Relaxed structures: amorphous SiO2/HfO2 with an oxide layer of 75% Ba and 25% Bi

Each slab has the added oxide between SiO2 below and HfO2 above. Learned potentials melted, quenched and relaxed it. DFT then relaxed only its middle, for up to 12 steps.

A slab (Ba6Bi2Hf24O105Si24), relaxed in r2SCAN:
161
Lattice="10.5 0 0 0 10.5 0 0 0 30" pbc="T T F"
O 4.016 4.548 5.426
O 1.372 5.433 5.545
O 9.2 5.596 5.498
O 5.059 8.904 5.507
O 6.581 5.103 5.632
O 3.246 7.139 5.605
O 7.426 7.683 5.671
O 7.062 10.428 5.744
O 5.934 2.507 5.79
O 8.515 2.015 5.893
O 2.529 9.743 5.884
Si 2.9 5.617 6.013
O 0.161 3.307 6.066
Si 5.436 4.038 6.097
Si 7.759 6.128 6.08
O 0.315 0.647 6.196
Si 0.003 4.905 6.219
Si 3.629 8.592 6.177
Si 6.535 8.962 6.173
Si 7.073 1.446 6.323
Si 9.963 1.967 6.596
Si 1.467 10.311 6.969
O 2.956 5.472 7.639
O 5.168 4.098 7.713
O 7.894 6.068 7.691
O 0.84 8.974 7.687
O 10.377 5.223 7.818
O 3.792 8.636 7.813
O 6.391 8.9 7.812
O 7.075 1.338 7.942
O 2.117 0.875 8.042
O 9.82 1.981 8.216
O 5.305 6.587 8.172
Si 4.356 5.309 8.437
O 4.625 1.343 8.521
Si 5.158 8.145 8.554
Si 9.157 5.873 8.671
O 9.581 7.402 9.034
Si 10.303 8.847 8.984
O 9.285 10.142 9.089
Si 6.064 1.44 9.169
Si 3.195 1.1 9.262
Si 9.615 1.196 9.619
O 6.043 2.885 9.845
O 8.774 4.905 9.875
O 4.52 5.049 10.053
O 5.098 8.37 10.141
O 2.784 2.385 10.189
O 6.197 0.295 10.294
O 0.711 8.888 10.321
O 3.535 10.383 10.293
O 8.556 2.218 10.413
O 0.362 0.938 10.649
Si 5.469 3.937 10.885
Si 4.983 9.85 10.921
Si 8.447 3.773 10.982
Ba 2.51 7.112 11.451
Si 0.377 10.001 11.534
O 6.942 4.234 11.596
Si 2.813 2.911 11.748
O 1.762 4.157 11.906
O 4.393 3.418 11.97
O 9.545 3.877 12.155
O 0.282 6.294 12.329
O 9.489 9.844 12.253
O 1.692 9.663 12.429
O 5.144 9.752 12.461
Si 0.369 4.757 12.673
O 2.535 1.812 12.868
Ba 6.445 1.083 13.661
O 3.032 7.792 13.765
Si 2.098 9.082 13.934
Ba 8.999 8.323 14.138
O 0.41 4.442 14.27
Si 2.989 1.471 14.446
O 2.916 10.324 14.647
O 4.443 1.978 14.763
O 0.765 8.8 14.759
Bi 10.243 2.554 15.05
O 7.92 10.384 15.272
O 1.763 2.035 15.389
Ba 4.449 7.637 16.142
Ba 0.728 5.892 16.79
O 9.989 3.294 16.862
Ba 1.173 10.213 16.932
O 9.42 8.662 17.246
Hf 7.917 9.943 17.229
O 2.381 7.933 17.26
O 6.332 8.731 17.291
O 8.355 1.207 18.245
O 0.947 1.54 18.897
O 4.041 1.531 18.93
Bi 5.911 2.856 18.924
O 4.043 4.15 18.944
O 4.429 6.835 18.868
Hf 9.645 2.805 19.009
O 8.023 4.029 18.968
O 0.895 4.132 18.961
O 0.677 6.812 19.028
O 7.847 6.853 19.007
O 4.264 9.313 19.085
O 0.84 9.312 19.207
Hf 2.605 8.023 19.305
O 7.82 9.355 19.273
Hf 9.544 8.041 19.435
Hf 6.068 8.062 19.375
Hf 2.522 2.783 19.481
O 6.167 1.312 20.424
Hf 4.282 0.193 20.534
Hf 7.846 5.401 20.492
Hf 4.334 5.464 20.493
Hf 0.828 0.246 20.611
Hf 7.886 0.288 20.642
O 9.542 1.423 20.612
Hf 0.769 5.424 20.579
O 2.584 6.552 20.697
O 6.019 4.038 20.836
O 6.077 6.559 20.79
O 9.643 4.041 20.938
O 9.534 6.59 20.886
O 2.535 1.376 20.951
O 2.584 9.342 21.019
O 6.005 9.337 21.033
O 2.531 4.065 21.054
O 9.584 9.364 21.056
O 0.815 5.215 22.67
O 4.314 5.215 22.671
O 7.816 5.216 22.671
O 0.813 10.466 22.686
O 4.313 10.467 22.683
O 7.816 10.466 22.681
O 0.813 2.687 22.872
O 4.315 2.686 22.87
O 7.812 2.687 22.871
O 0.814 7.94 22.876
O 4.314 7.941 22.875
O 7.813 7.939 22.874
Hf 2.564 3.801 23.152
Hf 6.063 3.8 23.154
Hf 9.562 3.802 23.153
Hf 2.564 9.054 23.168
Hf 6.065 9.053 23.165
Hf 9.564 9.053 23.166
Hf 0.812 1.219 24.266
Hf 4.314 1.217 24.265
Hf 7.813 1.215 24.264
Hf 0.813 6.461 24.257
Hf 4.313 6.462 24.257
Hf 7.813 6.462 24.257
O 2.563 5.166 24.627
O 6.065 5.166 24.628
O 9.566 5.167 24.627
O 2.565 10.421 24.642
O 6.068 10.418 24.639
O 9.562 10.42 24.642
O 2.564 2.363 24.682
O 6.062 2.361 24.685
O 9.561 2.362 24.683
O 2.564 7.607 24.686
O 6.062 7.606 24.687
O 9.561 7.607 24.686

A slab (Ba6Bi2Hf24O105Si24), relaxed in r2SCAN:
161
Lattice="10.5 0 0 0 10.5 0 0 0 30" pbc="T T F"
O 4.233 2.712 5.329
O 6.726 3.791 5.259
O 1.91 1.123 5.718
O 9.252 4.657 5.755
Si 5.255 3.833 5.944
O 4.84 5.424 5.922
O 0.233 6.815 6.072
O 0.331 9.541 6.094
Si 3.357 1.663 6.245
Si 7.985 3.82 6.287
O 4.16 0.255 6.473
O 8.543 8.26 6.547
O 8.288 2.269 6.605
Si 10.364 5.351 6.71
Si 10.164 8.204 6.707
Si 1.011 0.326 6.819
O 1.026 4.237 6.853
O 6.202 9.382 6.946
O 4.175 7.852 7.079
Si 4.406 6.244 7.288
Si 4.647 9.438 7.326
O 10.489 1.35 7.525
O 2.946 2.609 7.526
O 5.408 3.419 7.54
Si 7.622 9.087 7.6
O 7.623 4.59 7.677
O 3.037 5.492 7.679
Si 8.918 1.454 7.843
Si 2.288 4.052 7.854
O 8.337 10.475 7.937
O 1.908 10.267 8.044
O 9.9 5.67 8.242
O 10.433 8.205 8.321
Si 6.268 4.406 8.53
O 5.475 5.844 8.497
O 4.267 9.809 8.867
O 7.386 8.302 8.985
O 8.599 2.178 9.241
Si 10.288 6.881 9.248
O 1.746 4.006 9.388
Si 2.764 10.407 9.416
O 1.222 6.533 9.908
O 6.531 3.664 9.952
O 2.769 1.31 10.127
O 9.265 7.208 10.441
Si 7.893 2.88 10.545
Si 2.046 5.238 10.466
Si 7.93 8.164 10.532
O 2.164 9.305 10.473
O 3.584 5.401 10.667
Ba 4.576 7.584 10.724
O 8.297 9.656 11.047
O 8.867 3.82 11.319
Ba 0.529 2.258 11.358
O 7.439 1.584 11.477
O 6.928 7.412 11.485
Ba 4.737 1.906 11.799
O 1.266 4.769 11.819
Si 2.491 9.558 12.087
O 4.016 9.977 12.146
Si 7.952 0.188 12.273
O 2.312 8.062 12.731
O 1.415 0.076 12.79
O 9.411 0.474 12.956
Ba 8.708 5.941 13.072
O 6.831 10.24 13.296
Si 1.551 4.738 13.461
O 3.108 4.405 13.604
O 0.486 3.629 13.904
O 0.084 8.662 13.944
Si 0.144 10.322 13.886
O 1.062 6.195 14.029
O 4.701 2.289 14.143
Si 1.474 7.772 14.132
Bi 5.578 8.563 14.085
O 5.628 4.771 14.381
Si 4.356 3.805 14.555
O 7.054 7.24 14.669
O 0.287 0.557 15.253
O 8.586 4.946 15.382
O 2.324 8.201 15.383
Bi 9.831 3.288 15.828
O 4.894 9.258 15.916
O 3.753 3.667 16.042
Hf 6.687 5.66 15.976
O 4.602 6.199 16.567
Ba 5.161 1.488 16.836
Hf 3.65 7.914 16.977
O 0.996 3.794 17.09
O 6.597 3.863 17.133
O 7.148 6.745 17.536
O 2.18 6.435 17.593
Hf 3.246 4.666 17.681
Ba 0.958 0.317 17.827
O 8.985 3.215 18.137
O 2.473 8.858 18.398
O 3.563 2.667 18.523
Si 7.414 3.563 18.497
O 4.919 8.354 18.658
O 10.27 8.83 18.888
O 10.062 5.785 18.972
O 6.787 2.2 19.127
Hf 0.282 3.808 19.051
O 4.568 5.454 19.068
Hf 1.033 7.287 19.109
Hf 6.166 6.805 19.188
O 7.462 9.799 19.355
O 1.074 2.11 19.632
O 2.076 4.709 19.597
O 7.347 4.801 19.568
O 2.883 0.243 20.247
Hf 3.795 8.995 20.242
Hf 2.929 2.194 20.348
O 7.689 7.287 20.428
Hf 8.949 8.932 20.373
Hf 7.136 0.825 20.512
O 2.463 7.398 20.511
Hf 8.92 5.653 20.655
Hf 3.504 5.577 20.782
O 5.337 0.089 20.946
O 9.946 3.935 20.929
O 4.937 7.177 20.996
O 10.245 7.252 20.984
O 9.042 0.291 21.079
O 4.173 3.705 21.116
O 1.409 2.005 22.597
O 6.659 2.007 22.596
O 1.407 5.495 22.598
O 6.658 5.498 22.598
O 1.405 8.996 22.594
O 6.655 9.001 22.593
O 4.131 1.998 22.797
O 9.38 1.999 22.791
O 4.129 5.495 22.797
O 9.379 5.498 22.794
O 4.127 8.994 22.791
O 9.378 8.999 22.785
Hf 5.24 0.245 23.078
Hf 10.493 0.249 23.076
Hf 5.246 3.748 23.084
Hf 10.495 3.748 23.081
Hf 5.241 7.245 23.08
Hf 10.492 7.248 23.077
Hf 2.657 1.995 24.184
Hf 7.907 1.997 24.18
Hf 2.655 5.493 24.185
Hf 7.907 5.498 24.183
Hf 2.654 8.992 24.181
Hf 7.906 8.998 24.176
O 6.61 0.251 24.55
O 1.359 0.249 24.55
O 3.799 0.24 24.603
O 9.051 0.245 24.601
O 1.362 3.748 24.558
O 3.805 3.743 24.61
O 9.055 3.746 24.604
O 6.613 3.751 24.559
O 1.358 7.245 24.553
O 3.8 7.245 24.608
O 6.611 7.252 24.551
O 9.051 7.251 24.602

A slab (Ba6Bi2Hf24O105Si24), relaxed in r2SCAN:
161
Lattice="10.5 0 0 0 10.5 0 0 0 30" pbc="T T F"
O 2.177 1.953 5.117
O 4.917 3.121 5.379
O 10.025 1.533 5.535
O 7.594 2.522 5.632
O 1.139 9.95 5.637
O 7.888 10.375 5.764
Si 1.027 1.058 5.896
Si 3.613 2.255 5.89
O 4.228 0.771 6.064
Si 8.544 1.323 6.18
Si 6.32 3.353 6.216
O 6.665 4.953 6.224
O 7.317 7.693 6.161
O 0.892 7.412 6.376
O 9.104 5.886 6.497
O 3.289 8.769 6.515
O 0.946 4.78 6.718
Si 1.653 8.799 6.684
Si 7.544 6.204 6.804
Si 7.343 9.203 6.764
Si 0.102 6.146 7.026
Si 4.272 9.977 7.034
O 3.107 3.1 7.19
O 5.803 9.532 7.156
O 1.308 1.248 7.501
O 6.145 2.661 7.695
Si 2.081 4.221 7.726
O 8.712 1.345 7.825
O 8.376 9.32 8.044
O 3.034 5.487 8.081
O 1.35 9.315 8.226
O 3.615 0.023 8.419
O 7.179 6.339 8.383
Si 2.012 0.276 8.613
O 10.498 6.438 8.605
Si 8.544 0.18 8.948
O 1.187 3.717 9.051
Si 5.786 3.143 9.254
O 5.574 4.658 9.502
O 4.436 2.309 9.695
O 7.181 0.052 9.883
Si 7.372 6.967 9.857
O 9.785 0.173 9.965
O 6.222 8.124 10.03
O 2.159 0.86 10.118
Si 10.343 6.818 10.127
O 8.892 7.58 10.226
O 6.972 2.612 10.313
Ba 3.716 5.918 10.356
Si 0.611 3.794 10.52
Si 3.713 1.26 10.643
O 9.969 5.13 10.71
Si 6.098 9.652 10.675
O 4.653 10.408 10.768
O 10.305 2.499 10.945
O 1.013 7.354 11.023
O 7.373 5.909 11.123
Si 9.919 0.994 11.376
O 1.762 4.08 11.592
Si 7.422 2.473 11.847
Si 8.67 5.26 11.9
O 8.435 1.187 12.05
O 3.352 1.924 12.076
O 8.275 3.783 12.322
O 4.141 7.749 12.276
O 6.376 9.362 12.267
O 0.241 0.148 12.434
Bi 2.275 9.069 12.35
Si 2.686 3.26 12.782
O 6.318 2.299 12.999
O 3.679 4.46 13.119
O 9.265 6.117 13.071
Ba 8.87 8.589 13.239
Si 5.12 8.681 13.203
O 4.091 9.799 13.805
O 1.696 2.859 13.973
O 1.348 8.438 14.032
Ba 5.616 5.216 14.437
Ba 1.348 5.773 14.409
O 5.875 7.885 14.361
Bi 6.811 1.262 14.794
Ba 0.609 0.805 14.889
O 8.643 2.083 15.479
O 5.646 2.728 15.63
O 8.815 8.597 15.719
O 3.489 6.245 16.179
O 7.419 6.278 16.31
O 10.13 6.309 16.344
Ba 4.159 8.689 16.259
Si 8.773 7.218 16.473
O 0.161 3.7 17.007
O 3.365 3.69 17.069
O 3.395 1.206 17.522
O 0.106 1.252 17.542
Hf 5.039 2.527 17.517
Hf 8.928 2.516 17.453
O 6.974 1.518 17.605
Hf 1.762 2.728 17.804
Hf 3.489 5.566 17.998
O 5.467 4.399 18.177
O 8.555 4.41 18.221
Hf 0.051 5.485 18.174
Hf 6.965 5.693 18.206
O 1.712 6.905 18.195
O 5.225 7.01 18.206
O 8.726 7.188 18.182
O 1.746 4.465 18.811
O 1.756 9.765 18.843
O 5.222 9.82 18.755
O 8.728 9.866 18.919
Hf 6.977 0.369 19.35
Hf 0.004 0.268 19.395
Hf 3.474 0.289 19.411
O 5.164 1.832 19.524
O 8.824 1.868 19.475
O 1.756 1.801 19.598
Hf 1.759 7.875 19.939
Hf 5.216 7.933 19.995
Hf 8.727 8.015 20.044
O 3.527 6.311 20.119
O 7.04 6.349 20.131
O 10.378 6.261 20.111
O 0.015 8.889 20.398
O 3.491 8.915 20.388
O 6.947 8.954 20.386
O 3.505 3.632 21.096
O 10.491 3.629 21.09
O 6.995 3.651 21.054
O 3.492 1.084 21.309
O 7.008 1.102 21.275
O 10.471 1.067 21.298
Hf 1.748 2.687 21.534
Hf 5.246 2.668 21.498
Hf 8.746 2.656 21.476
O 1.728 7.085 21.905
O 5.23 7.084 21.899
O 8.742 7.08 21.903
Hf 0 5.547 22.103
Hf 7.005 5.548 22.101
Hf 3.5 5.55 22.102
O 1.749 4.561 22.6
O 5.25 4.564 22.598
O 8.748 4.557 22.609
O 1.733 9.655 22.581
O 5.238 9.656 22.569
O 8.733 9.651 22.584
Hf 3.48 0.256 23.118
Hf 6.981 0.255 23.13
Hf 10.479 0.253 23.128
O 1.738 1.591 23.284
O 5.237 1.591 23.286
O 8.74 1.587 23.302
Hf 1.736 7.987 23.71
Hf 5.236 7.992 23.705
Hf 8.739 7.983 23.711
O 3.489 6.736 23.842
O 6.99 6.738 23.839
O 10.49 6.732 23.848
O 3.491 9.178 24.421
O 6.979 9.176 24.43
O 10.485 9.173 24.43

A slab (Ba6Bi2Hf24O105Si24), relaxed in r2SCAN:
161
Lattice="10.5 0 0 0 10.5 0 0 0 29" pbc="T T F"
O 7.251 0.693 5.014
O 0.292 7.362 5.045
O 4.544 0.043 5.098
O 9.718 9.804 5.13
O 3.735 7.748 5.239
O 1.915 9.595 5.17
O 5.562 2.706 5.488
O 0.119 4.393 5.463
Si 0.486 8.895 5.615
Si 3.477 9.357 5.62
Si 8.717 0.44 5.746
Si 5.759 1.071 5.651
O 9.642 1.796 5.745
O 4.323 5.068 5.745
Si 0.344 5.976 5.942
Si 3.5 6.407 6.201
Si 5.507 4.121 6.36
O 1.92 6.02 6.419
Si 10.071 3.192 6.457
O 6.832 5.11 6.492
O 9.479 6.137 6.871
O 5.866 0.78 7.248
O 8.721 3.647 7.222
O 0.529 8.757 7.249
O 3.595 9.379 7.249
O 8.28 10.356 7.218
Si 8.234 5.179 7.359
O 4.152 6.838 7.628
O 6.113 8.684 7.634
O 0.654 3.058 7.673
O 5.189 3.599 7.868
Si 6.819 10.139 7.901
Si 4.563 8.34 8.053
O 0.574 0.648 8.245
O 3.002 1.956 8.292
Si 0.458 9.596 8.621
Si 1.414 1.996 8.652
Si 4.061 3.105 8.91
O 7.77 5.515 8.875
O 1.878 9.257 9.437
O 3.216 4.287 9.47
O 6.609 10.489 9.471
O 4.252 8.341 9.622
O 9.729 9.152 9.564
O 5.101 2.35 9.912
Ba 1.887 6.167 9.885
O 1.253 2.219 10.249
Si 5.578 0.922 10.358
Si 7.644 5.951 10.434
Si 3.205 9.34 10.385
O 8.96 6.881 10.63
O 4.194 0.087 10.652
O 6.267 6.715 10.986
Si 9.412 8.409 11.028
O 7.395 4.756 11.551
O 1.625 0.123 11.715
O 6.423 1.059 11.706
O 0.404 8.213 11.676
Si 1.677 1.775 11.767
O 2.924 8.531 11.799
O 1.148 5.18 11.856
O 8.456 9.086 12.07
O 3.081 2.28 12.334
Si 6.169 5.622 12.35
Si 1.494 9.157 12.415
O 4.662 5.101 12.636
Ba 6.003 8.911 12.599
O 0.477 2.114 12.784
O 8.418 2.231 13.029
Si 6.875 1.773 13.088
Si 0.978 5.089 13.402
O 5.99 3.022 13.498
Si 9.806 2.74 13.661
O 6.679 6.423 13.658
Hf 3.986 3.422 13.768
O 9.984 4.359 13.767
O 1.264 9.13 13.972
O 6.681 0.518 14.106
O 2.134 4.177 14.152
O 1.004 6.395 14.342
O 4.351 9.511 14.668
Ba 9.523 7.754 14.839
Ba 3.56 6.915 14.859
O 9.866 2.296 15.224
O 3.986 1.924 15.277
O 4.498 4.429 15.647
Hf 5.313 0.359 15.653
Ba 7.296 4.6 15.744
Bi 1.878 10.301 15.795
Bi 8.431 0.805 16.021
O 6.751 2.079 16.266
Ba 0.743 4.208 16.443
O 6.712 9.483 16.423
O 10.468 9.556 16.527
O 2.704 8.591 16.675
O 9.537 6.011 16.874
Hf 4.423 3.045 17.105
O 6.996 6.316 17.643
O 4.785 1.018 17.653
O 1.446 0.743 17.823
O 2.001 6.044 17.876
O 9.058 1.102 18.042
Hf 6.79 8.316 17.991
O 2.759 3.342 18.245
O 4.833 7.411 18.177
O 5.492 4.037 18.423
Hf 2.795 7.735 18.431
O 8.793 8.392 18.5
Hf 10.305 9.831 18.532
O 8.588 4.104 18.662
Hf 8.897 6.109 18.72
O 1.351 8.833 19.175
Hf 5.501 5.786 19.294
O 6.027 9.443 19.349
Hf 1.858 1.787 19.362
O 0.539 3.405 19.48
Hf 5.49 0.725 19.555
Hf 8.996 2.442 19.56
Hf 1.728 5.044 19.629
O 0.143 6.173 19.921
O 7.181 1.647 20.042
O 3.521 6.203 20.011
O 0.064 1.011 20.054
O 3.639 1.274 20.101
O 7.18 6.508 20.054
O 1.904 5.105 21.712
O 5.404 5.103 21.71
O 8.901 5.105 21.713
O 1.906 10.356 21.709
O 5.402 10.352 21.711
O 8.901 10.355 21.708
O 1.904 2.382 21.905
O 5.403 2.379 21.906
O 8.903 2.381 21.904
O 1.902 7.63 21.904
O 5.403 7.627 21.905
O 8.902 7.63 21.904
Hf 0.153 1.267 22.192
Hf 3.652 1.265 22.196
Hf 7.152 1.264 22.195
Hf 0.152 6.516 22.196
Hf 3.652 6.514 22.194
Hf 7.152 6.514 22.196
Hf 5.404 3.849 23.294
Hf 8.903 3.85 23.296
Hf 1.904 3.85 23.296
Hf 1.904 9.1 23.292
Hf 5.403 9.098 23.294
Hf 8.903 9.101 23.292
O 0.153 2.702 23.72
O 3.653 2.7 23.723
O 7.154 2.7 23.722
O 0.153 5.144 23.669
O 3.654 5.141 23.667
O 7.151 5.141 23.668
O 3.652 7.95 23.719
O 0.153 7.953 23.72
O 7.153 7.95 23.721
O 0.152 10.393 23.662
O 3.652 10.391 23.668
O 7.154 10.391 23.667

A slab (Ba6Bi2Hf24O105Si24), relaxed in r2SCAN:
161
Lattice="10.5 0 0 0 10.5 0 0 0 30" pbc="T T F"
O 6.674 5.241 5.394
O 9.338 4.465 5.535
O 5.724 2.921 5.639
O 8.583 6.984 5.624
O 5.652 0.36 5.768
O 3.814 4.537 5.849
O 0.932 2.723 5.911
O 0.122 8.522 5.866
O 7.84 9.416 5.862
Si 8.158 5.497 6.024
O 5.369 8.294 6.014
O 1.144 0.239 6.109
Si 5.435 4.437 6.093
O 3.397 1.702 6.202
O 3.029 6.829 6.231
Si 9.041 8.372 6.28
Si 5.002 1.686 6.384
Si 6.322 9.556 6.428
Si 0.051 3.935 6.489
Si 1.845 1.586 6.611
O 1.177 5.092 6.711
Si 1.333 9.261 6.713
Si 2.759 5.348 6.812
Si 4.019 7.942 6.846
O 2.973 9.179 6.756
O 5.596 4.886 7.655
O 8.157 5.403 7.652
O 5.412 1.902 7.93
O 9.838 3.473 7.883
O 8.956 8.503 7.902
O 6.14 9.698 8.046
O 1.737 1.59 8.231
O 4.577 7.365 8.283
O 0.969 8.95 8.269
O 3.217 5.222 8.395
Si 8.679 4.283 8.702
Si 4.744 5.787 8.708
Si 9.995 9.21 8.915
O 9.903 0.354 8.964
O 7.448 3.324 9.16
Si 6.187 2.273 9.338
Si 0.75 1.242 9.47
Si 6.344 9.748 9.644
O 6.803 0.822 9.887
O 9.372 4.786 10.049
O 5.462 5.776 10.104
O 0.223 2.553 10.24
O 7.425 8.671 10.207
O 9.863 8.713 10.415
O 1.479 0.274 10.533
O 5.223 2.814 10.549
O 4.979 9.508 10.48
Si 10.47 4.005 11.049
O 1.244 4.942 11.195
Si 8.596 8.165 11.306
Si 5.242 6.215 11.635
Ba 8.79 1.262 11.764
Bi 1.031 7.018 11.824
O 4.074 7.36 11.779
O 9.279 6.837 11.913
Si 4.383 8.999 11.907
Si 5.351 3.202 12.18
O 6.6 6.932 12.161
Si 1.59 10.461 12.159
O 3.111 9.845 12.312
O 9.78 3.562 12.425
O 5.038 4.826 12.383
O 8.061 9.001 12.647
O 6.821 2.827 12.672
O 0.584 9.321 12.66
O 1.27 1.332 12.912
O 5.488 9.113 13.106
O 4.211 2.586 13.173
Si 6.792 8.139 13.306
O 1.253 6.581 13.813
Ba 8.13 4.82 14.036
O 9.066 1.397 14.274
Hf 0.442 2.292 14.532
O 2.196 3.681 14.619
Si 3.741 3.164 14.656
O 7.011 7.457 14.687
Bi 7.112 1.101 14.949
Ba 10.31 9.265 15.197
O 10.217 4.01 15.312
O 4.775 4.266 15.278
Hf 1.087 5.441 15.388
O 3.934 2.007 15.822
O 0.893 1.086 15.878
O 9.952 6.583 16.023
O 7.016 2.761 16.189
O 7.819 10.312 16.421
Ba 5.2 6.66 16.457
O 1.781 8.793 16.716
O 2.308 5.885 16.881
Hf 5.246 3.005 17.02
O 7.349 7.704 17.656
Hf 9.126 6.734 17.767
Ba 2.37 0.557 17.914
O 4.79 4.584 18.113
Hf 2.139 7.56 18.073
Hf 7.761 9.601 18.229
O 8.421 4.993 18.337
O 4.106 8.018 18.349
O 4.936 1.538 18.408
O 9.557 8.779 18.382
O 0.408 6.625 18.873
O 0.475 1.826 19.128
O 7.696 1.082 19.214
O 1.63 8.811 19.662
O 6.348 9.552 19.673
Ba 1.079 4.264 20.026
Hf 5.732 1.098 20.116
Hf 9.466 1.403 20.146
Hf 4.748 4.729 20.125
O 6.241 6.243 20.116
O 6.336 3.387 20.23
Hf 7.773 4.926 20.172
Hf 4.889 8.23 20.159
Hf 10.376 8.254 20.225
O 3.671 6.492 20.637
O 4.155 10.115 20.638
O 3.545 3.238 20.665
O 9.055 3.276 20.716
O 9.025 6.58 20.671
O 9.271 9.947 20.7
O 5.093 1.32 22.313
O 10.345 1.329 22.318
O 5.087 4.823 22.308
O 10.338 4.837 22.315
O 5.095 8.319 22.316
O 10.346 8.343 22.325
O 2.564 1.327 22.51
O 7.814 1.327 22.514
O 2.558 4.826 22.501
O 7.811 4.833 22.508
O 2.565 8.329 22.513
O 7.816 8.332 22.52
Hf 3.674 3.077 22.79
Hf 8.924 3.082 22.795
Hf 3.678 6.576 22.791
Hf 8.928 6.582 22.804
Hf 3.68 10.077 22.797
Hf 8.932 10.082 22.809
Hf 1.091 1.33 23.903
Hf 6.34 1.325 23.901
Hf 1.09 4.83 23.898
Hf 6.336 4.826 23.896
Hf 1.096 8.332 23.908
Hf 6.341 8.324 23.904
O 2.234 3.081 24.32
O 5.039 3.077 24.267
O 7.481 3.078 24.32
O 10.29 3.089 24.269
O 2.24 6.576 24.319
O 5.043 6.569 24.27
O 7.486 6.574 24.329
O 10.297 6.586 24.278
O 2.239 10.082 24.325
O 5.044 10.073 24.274
O 7.486 10.078 24.331
O 10.296 10.089 24.289

A slab (Ba6Bi2Hf24O105Si24), relaxed in r2SCAN:
161
Lattice="10.5 0 0 0 10.5 0 0 0 30" pbc="T T F"
O 9.456 5.36 5.455
O 6.75 5.894 5.477
O 4.896 7.964 5.451
O 4.37 0.25 5.752
O 1.628 4.806 5.838
O 0.571 7.324 5.751
O 4.18 5.397 5.909
O 2.514 9.02 5.853
Si 5.356 6.507 6.07
O 6.089 2.103 6.218
O 3.513 2.834 6.196
Si 0.357 5.767 6.19
Si 4.083 9.208 6.175
O 0.042 10.028 6.205
Si 8.049 5.33 6.282
Si 1.043 8.726 6.412
Si 3.06 4.377 6.51
Si 4.574 1.642 6.569
O 7.927 3.803 6.79
O 8.487 1.21 6.987
Si 7.349 2.369 7.199
Si 9.803 0.37 7.409
O 8.207 6.273 7.602
O 5.62 6.753 7.653
O 0.142 5.611 7.811
O 4.476 9.098 7.756
O 1.114 8.47 8.004
O 0.369 1.413 8.114
O 2.906 4.525 8.133
O 4.504 1.344 8.174
O 9.441 9.755 8.538
Si 4.758 7.742 8.59
O 6.78 2.412 8.735
Si 9.351 6.058 8.716
O 3.315 7.041 8.757
Si 0.017 8.71 9.162
Si 2.708 5.619 9.343
Si 5.506 1.616 9.419
O 9.538 7.461 9.497
Si 0.576 2.068 9.606
O 0.704 3.672 9.681
O 9.147 4.958 9.855
O 5.51 7.726 9.985
O 1.278 6.035 10.078
O 1.964 1.506 10.205
O 5.958 0.308 10.287
O 4.924 2.717 10.407
O 9.72 1.809 10.527
Ba 6.257 4.986 10.524
O 0.738 9.176 10.526
O 3.58 5.014 10.567
Si 0.204 4.918 10.729
Bi 3.024 2.867 11.448
O 8.228 0.037 11.67
Si 6.567 0.082 11.803
O 9.79 5.86 11.93
Ba 3.8 7.674 11.855
Si 9.436 1.122 11.961
O 1.054 4.234 12.006
Bi 8.268 7.94 12.155
Si 0.802 9.457 12.169
O 0.331 0.494 12.434
O 6.258 9.185 12.548
O 6.144 1.363 12.666
O 5.465 5.936 12.849
O 10.089 8.601 12.831
O 2.2 9.251 12.856
O 8.976 1.986 13.222
O 4.887 3.434 13.402
O 2.963 5.317 13.515
Si 9.494 5.616 13.511
Si 1.564 4.435 13.585
O 8.455 4.382 13.707
Si 4.58 4.997 13.792
Si 5.585 2.072 14.036
O 1.876 2.955 13.972
O 8.593 6.871 14.022
O 0.398 5.347 14.286
Si 8.504 2.912 14.455
O 4.607 1.151 14.848
O 6.942 2.579 14.835
O 4.819 5.214 15.363
Ba 1.749 1.044 15.489
Ba 4.961 9.14 15.497
O 9.363 3.121 15.773
Ba 7.306 5.494 16.113
O 3.186 7.433 16.312
O 9.962 0.685 16.585
O 6.912 8.166 16.654
O 2.474 3.705 16.813
Hf 3.409 5.497 16.842
Ba 9.707 8.663 16.911
Hf 9.629 2.264 17.698
O 1.512 9.398 17.872
O 7.943 3.759 18.001
O 1.739 6.233 18.018
O 4.786 3.948 18.113
O 7.906 1.244 18.206
O 4.658 1.369 18.222
O 1.222 1.698 18.237
O 4.703 6.452 18.17
O 4.612 9.057 18.182
O 7.998 6.521 18.33
Hf 2.842 8.024 18.433
Hf 3.032 2.667 18.481
Hf 6.322 7.811 18.527
Hf 6.366 2.646 18.677
O 10.195 4.119 19.094
O 9.806 9.475 19.372
Hf 1.112 0.084 19.591
Hf 8.394 5.137 19.655
O 6.614 9.411 19.677
Hf 4.611 10.481 19.749
Hf 8.274 0.106 19.846
O 2.843 4.147 19.797
Hf 1.13 5.386 19.751
Hf 4.733 5.243 19.853
O 2.845 9.418 19.997
O 6.481 4.105 20.063
O 2.961 1.39 20.187
O 9.885 1.407 20.168
O 2.96 6.702 20.213
O 6.337 1.39 20.269
O 9.951 6.434 20.257
O 6.237 6.663 20.259
O 1.158 0.205 21.876
O 4.668 0.206 21.878
O 8.159 0.204 21.881
O 1.158 5.456 21.877
O 4.665 5.457 21.879
O 8.159 5.453 21.88
O 1.158 2.729 22.069
O 4.66 2.731 22.071
O 8.157 2.729 22.077
O 1.16 7.98 22.069
O 4.662 7.981 22.072
O 8.161 7.979 22.074
Hf 2.91 1.617 22.36
Hf 6.409 1.613 22.366
Hf 9.908 1.614 22.363
Hf 2.911 6.866 22.36
Hf 6.411 6.864 22.364
Hf 9.909 6.865 22.362
Hf 1.159 4.2 23.458
Hf 4.66 4.2 23.461
Hf 8.159 4.2 23.464
Hf 8.162 9.449 23.463
Hf 1.162 9.45 23.459
Hf 4.663 9.45 23.461
O 2.911 0.243 23.829
O 6.41 0.24 23.839
O 9.91 0.242 23.836
O 2.909 5.492 23.83
O 6.409 5.49 23.837
O 9.908 5.492 23.835
O 6.407 3.05 23.891
O 2.908 3.052 23.884
O 9.91 3.052 23.888
O 2.911 8.303 23.886
O 6.411 8.299 23.89
O 9.913 8.302 23.886
